Computed properties of Hf2TaNbCr8 (P-4m2)

This crystal was derived from HfNbCr4 (F-43m; itself a constructed crystal) by making a 1 + 1 superlattice of Nb and Ta (001) planes.

Structure relaxed by r2SCAN in our DFT code. Relaxed separately: the hybrid HSE06 (our DFT code), PBEsol (our DFT code) and the machine-learned potential MACE-MPA-0.

Computing times, on virtual CPUs of a shared AMD EPYC server
Method | k-points | One run
r2SCAN (our DFT code) | 7×7×5 | 1.7 min on 1 CPU
r2SCAN (VASP) | 7×7×5 | not given
PBEsol (our DFT code) | 7×7×5 | 66 s on 1 CPU
TM (VASP) | 7×7×5 | not given
r2SCAN (our DFT code, second run) | 7×7×5 | 77 s on 1 CPU
HSE06 (our DFT code) | 7×7×5 | 74 s on 8 CPUs
MACE-MPA-0 | n/a | under 1 s on 1 CPU
One run is the wall time to compute the 12-atom cell from scratch, at fixed geometry with those k-points, plus any analysis of its bands, orbitals and charges, which differs between methods.

The properties listed below are for a state with no moment on Cr. HSE06 tends to make a metal's bands too wide and its moments too large, so a GGA is often nearer to measurement. The density of states is a broadened average over interpolated bands, and can be 20% or more from the value at the Fermi level itself. The k-mesh alone can make changes of about 3% in the density of states, so its trend here is hardly resolved.

Tetragonal, P-4m2 (No. 115), with a = 4.934 Å, c = 6.970 Å
Cr 4j (0.251, 0, 0.376), 4k (1/2, 0.250, 0.126)
Ta 1c (1/2, 1/2, 1/2)
Nb 1a (0, 0, 0)
Hf 2g (0, 1/2, 0.250)

Property | Method and value
Formation energy (eV/atom) | r2SCAN gives 0.082, HSE06 gives 0.643, PBEsol gives −0.105, MACE-MPA-0 gives −0.115
Volume per atom (Å³) | r2SCAN gives 14.14, HSE06 gives 13.94, PBEsol gives 13.88, MACE-MPA-0 gives 14.56
Bulk modulus (GPa) | PBEsol gives 230, MACE-MPA-0 gives 203
Density of states within 0.4 eV of E_F (states/eV per atom) | r2SCAN gives 0.64, HSE06 gives 0.41, PBEsol gives 0.75
Shear modulus (GPa) | PBEsol gives 86, MACE-MPA-0 gives 71
Debye temperature from elasticity (K) | PBEsol gives 398, MACE-MPA-0 gives 365

It has no band gap in r2SCAN, and the states at the Fermi level are mainly Cr d. It has none in HSE06 either.

At 0 K, PBEsol finds no imaginary vibration at the zone centre. In r2SCAN it is unstable against its elements.